Relaxed structures: Im-3m Mo(110) on R-3m MgCN2(01-12)

12 cells of Mo(110) on 5 of MgCN2(01-12), with [1-1-5] along [4-3-11]; the film is strained by +0.6% and −3.0% in the plane and +0.9% along its normal. The learned potential PET-MAD placed the film on the substrate, for up to three pairs of terminations. DFT then relaxed up to 6 Å on each side of the interface, with the rest of the substrate held and the rest of the film rigid, and the same atoms of each slab alone.

The interface (C35Mg35Mo72N70), relaxed in r2SCAN+rVV10:
212
Lattice="-6.4857 5.0642 0 -3.2429 -10.1284 0 0 0 43.2" pbc="T T F"
N -4.866 -7.65 6.715
N -8.109 -2.586 6.715
N -4.866 -2.586 6.715
N -1.623 -2.585 6.715
N -4.866 2.479 6.715
C -4.864 -8.814 7.042
C -8.107 -3.75 7.042
C -4.864 -3.75 7.042
C -1.621 -3.75 7.042
C -4.864 1.314 7.042
Mg -6.487 -6.347 7.155
Mg -3.244 -6.347 7.155
Mg -6.487 -1.283 7.155
Mg -3.244 -1.283 7.155
Mg -6.487 3.781 7.155
N -8.108 -4.931 7.409
N -4.865 -4.931 7.409
N -1.622 -4.931 7.409
N -4.865 0.133 7.409
N -1.622 0.133 7.409
N -6.487 -6.572 9.287
N -3.244 -6.572 9.287
N -6.487 -1.508 9.287
N -3.244 -1.508 9.287
N -6.487 3.556 9.287
C -3.244 -7.718 9.701
Mg -8.108 -5.183 9.65
Mg -4.866 -5.183 9.65
C -6.487 -2.653 9.701
C -3.244 -2.653 9.701
Mg -8.108 -0.119 9.65
Mg -4.866 -0.119 9.65
Mg -1.623 -0.119 9.65
C -6.487 2.411 9.701
C -3.244 2.411 9.701
N -3.243 -8.866 10.113
N -6.486 -3.801 10.113
N -3.243 -3.801 10.113
N -6.486 1.263 10.113
N -3.243 1.263 10.113
N -8.107 -5.547 11.832
N -4.864 -5.547 11.832
N -8.107 -0.482 11.832
N -4.864 -0.482 11.832
N -1.621 -0.482 11.832
Mg -3.243 -9.217 12.286
C -4.864 -6.685 12.286
Mg -6.486 -4.153 12.286
Mg -3.243 -4.153 12.286
C -8.107 -1.621 12.286
C -4.864 -1.621 12.286
C -1.621 -1.621 12.286
Mg -6.486 0.911 12.286
Mg -3.243 0.911 12.286
C -4.864 3.443 12.286
N -4.864 -7.824 12.739
N -8.107 -2.76 12.739
N -4.864 -2.76 12.739
N -1.621 -2.76 12.739
N -4.864 2.304 12.739
N -3.243 -9.572 14.442
N -6.486 -4.508 14.442
N -3.243 -4.508 14.442
N -6.486 0.556 14.442
N -3.243 0.556 14.442
Mg -4.864 -8.179 14.895
C -6.486 -5.647 14.895
C -3.243 -5.647 14.895
Mg -8.107 -3.115 14.895
Mg -4.864 -3.115 14.895
Mg -1.621 -3.115 14.895
C -6.486 -0.583 14.895
C -3.243 -0.583 14.895
Mg -4.864 1.949 14.895
C -6.486 4.481 14.895
N -6.486 -6.786 15.348
N -3.243 -6.786 15.348
N -6.486 -1.721 15.348
N -3.243 -1.721 15.348
N -6.486 3.343 15.348
N -4.864 -8.534 17.051
N -8.107 -3.47 17.051
N -4.864 -3.47 17.051
N -1.621 -3.47 17.051
N -4.864 1.594 17.051
Mg -6.486 -7.141 17.504
Mg -3.243 -7.141 17.504
C -8.107 -4.609 17.504
C -4.864 -4.609 17.504
C -1.621 -4.609 17.504
Mg -6.486 -2.077 17.504
Mg -3.243 -2.077 17.504
C -4.864 0.455 17.504
C -1.621 0.456 17.504
Mg -6.486 2.988 17.504
N -8.107 -5.747 17.957
N -4.864 -5.747 17.957
N -8.107 -0.683 17.957
N -4.864 -0.683 17.957
N -1.621 -0.683 17.957
N -6.474 -7.466 19.694
N -3.274 -7.479 19.679
N -6.495 -2.454 19.662
N -3.239 -2.461 19.668
N -6.462 2.641 19.67
C -3.245 -8.618 20.122
Mg -8.088 -6.082 20.126
C -6.468 -3.577 20.144
C -3.264 -3.597 20.123
Mg -8.123 -1.04 20.107
Mg -4.863 -1.028 20.098
Mg -1.613 -1.04 20.096
C -6.489 1.493 20.094
C -3.222 1.516 20.121
Mg -4.872 -6.11 20.156
N -6.513 0.347 20.517
N -3.214 0.371 20.544
N -3.217 -9.757 20.559
N -6.449 -4.702 20.629
N -3.283 -4.734 20.577
N -8.146 -1.43 22.247
N -1.604 -1.369 22.222
N -4.866 -1.329 22.214
N -4.829 3.743 22.307
C -1.623 -2.515 22.647
C -4.813 -2.459 22.675
Mg -6.516 0.011 22.7
Mg -3.211 0.054 22.709
C -4.888 2.583 22.693
Mg -6.482 5.058 22.676
N -4.884 -6.451 22.847
Mg -3.27 -5.064 22.761
Mg -6.433 -5.037 22.794
C -8.127 -2.51 22.811
N -1.635 -3.676 23.036
N -4.774 -3.607 23.101
N -4.926 1.414 23.056
N -8.112 -3.644 23.319
N -4.755 -8.847 23.451
C -4.797 -7.526 23.604
Mo -3.262 -8.785 25.229
Mo -5.11 -6.249 25.293
Mo -4.383 -3.652 25.335
Mo -1.622 -3.736 25.282
Mo -5.357 1.283 25.299
Mo -7.085 -3.662 25.431
Mo -2.665 1.244 25.375
Mo -7.853 -6.251 25.503
Mo -2.38 -6.225 25.531
Mo -3.522 -1.224 25.538
Mo -0.812 -1.22 25.53
Mo -6.214 -1.157 25.557
Mo -4.192 -7.545 27.6
Mo -8.756 -5.002 27.611
Mo -6.057 -4.982 27.628
Mo -3.379 -5.01 27.589
Mo -7.984 -2.492 27.631
Mo -2.581 -2.493 27.643
Mo -7.135 0.075 27.644
Mo -4.443 0.072 27.645
Mo -1.724 0.079 27.6
Mo -6.361 2.571 27.609
Mo -3.643 2.612 27.585
Mo -5.275 -2.492 27.679
Mo -3.243 -8.805 29.872
Mo -7.831 -6.28 29.86
Mo -5.127 -6.272 29.86
Mo -2.428 -6.269 29.879
Mo -7.023 -3.749 29.88
Mo -4.323 -3.733 29.886
Mo -1.622 -3.741 29.873
Mo -6.213 -1.209 29.884
Mo -3.493 -1.203 29.881
Mo -0.799 -1.213 29.876
Mo -5.386 1.323 29.878
Mo -2.693 1.326 29.872
Mo -4.181 -7.539 32.143
Mo -8.775 -5.006 32.143
Mo -6.073 -5.006 32.143
Mo -3.37 -5.006 32.143
Mo -7.965 -2.474 32.143
Mo -5.262 -2.474 32.143
Mo -2.56 -2.474 32.143
Mo -7.154 0.058 32.143
Mo -4.452 0.058 32.143
Mo -1.749 0.058 32.143
Mo -6.343 2.59 32.143
Mo -3.641 2.59 32.143
Mo -3.231 -8.806 34.384
Mo -7.826 -6.274 34.384
Mo -5.123 -6.274 34.384
Mo -2.421 -6.274 34.384
Mo -7.015 -3.742 34.384
Mo -4.312 -3.742 34.384
Mo -1.61 -3.742 34.384
Mo -6.204 -1.21 34.384
Mo -3.502 -1.21 34.384
Mo -0.799 -1.21 34.384
Mo -5.393 1.322 34.384
Mo -2.691 1.322 34.384
Mo -4.178 -7.537 36.552
Mo -8.772 -5.005 36.552
Mo -6.07 -5.005 36.552
Mo -3.368 -5.005 36.552
Mo -7.962 -2.473 36.552
Mo -5.259 -2.473 36.552
Mo -2.557 -2.473 36.552
Mo -7.151 0.059 36.552
Mo -4.449 0.059 36.552
Mo -1.746 0.059 36.552
Mo -6.34 2.591 36.552
Mo -3.638 2.591 36.552

The strained slab of Im-3m Mo(110) alone (Mo72), relaxed in r2SCAN+rVV10:
72
Lattice="-6.4857 5.0642 0 -3.2429 -10.1284 0 0 0 25.6" pbc="T T F"
Mo -3.235 -8.82 7.231
Mo -7.829 -6.287 7.231
Mo -5.127 -6.288 7.231
Mo -2.424 -6.288 7.231
Mo -7.018 -3.756 7.231
Mo -4.316 -3.755 7.231
Mo -1.613 -3.756 7.231
Mo -6.207 -1.223 7.231
Mo -3.505 -1.224 7.231
Mo -0.802 -1.224 7.231
Mo -5.397 1.308 7.231
Mo -2.694 1.309 7.231
Mo -4.181 -7.553 9.405
Mo -8.775 -5.021 9.405
Mo -6.073 -5.021 9.405
Mo -3.371 -5.021 9.405
Mo -7.965 -2.489 9.405
Mo -5.262 -2.489 9.405
Mo -2.56 -2.489 9.405
Mo -7.154 0.043 9.405
Mo -4.452 0.044 9.405
Mo -1.749 0.043 9.405
Mo -6.343 2.576 9.405
Mo -3.641 2.576 9.405
Mo -3.235 -8.819 11.653
Mo -7.83 -6.287 11.654
Mo -5.127 -6.287 11.654
Mo -2.425 -6.287 11.654
Mo -7.019 -3.755 11.653
Mo -4.316 -3.755 11.653
Mo -1.614 -3.755 11.654
Mo -6.208 -1.223 11.654
Mo -3.506 -1.223 11.654
Mo -0.803 -1.223 11.654
Mo -5.397 1.309 11.653
Mo -2.695 1.309 11.653
Mo -4.182 -7.552 13.918
Mo -8.776 -5.02 13.918
Mo -6.074 -5.02 13.918
Mo -3.371 -5.02 13.918
Mo -7.965 -2.488 13.918
Mo -5.263 -2.488 13.918
Mo -2.561 -2.488 13.918
Mo -7.155 0.044 13.918
Mo -4.452 0.044 13.918
Mo -1.75 0.044 13.918
Mo -6.344 2.576 13.918
Mo -3.642 2.576 13.918
Mo -3.232 -8.82 16.159
Mo -7.826 -6.287 16.159
Mo -5.124 -6.287 16.159
Mo -2.422 -6.287 16.159
Mo -7.016 -3.755 16.159
Mo -4.313 -3.755 16.159
Mo -1.611 -3.755 16.159
Mo -6.205 -1.223 16.159
Mo -3.503 -1.223 16.159
Mo -0.8 -1.223 16.159
Mo -5.394 1.309 16.159
Mo -2.692 1.309 16.159
Mo -4.179 -7.551 18.327
Mo -8.773 -5.019 18.327
Mo -6.071 -5.019 18.327
Mo -3.369 -5.019 18.327
Mo -7.963 -2.487 18.327
Mo -5.26 -2.487 18.327
Mo -2.558 -2.487 18.327
Mo -7.152 0.045 18.327
Mo -4.449 0.045 18.327
Mo -1.747 0.045 18.327
Mo -6.341 2.577 18.327
Mo -3.639 2.577 18.327
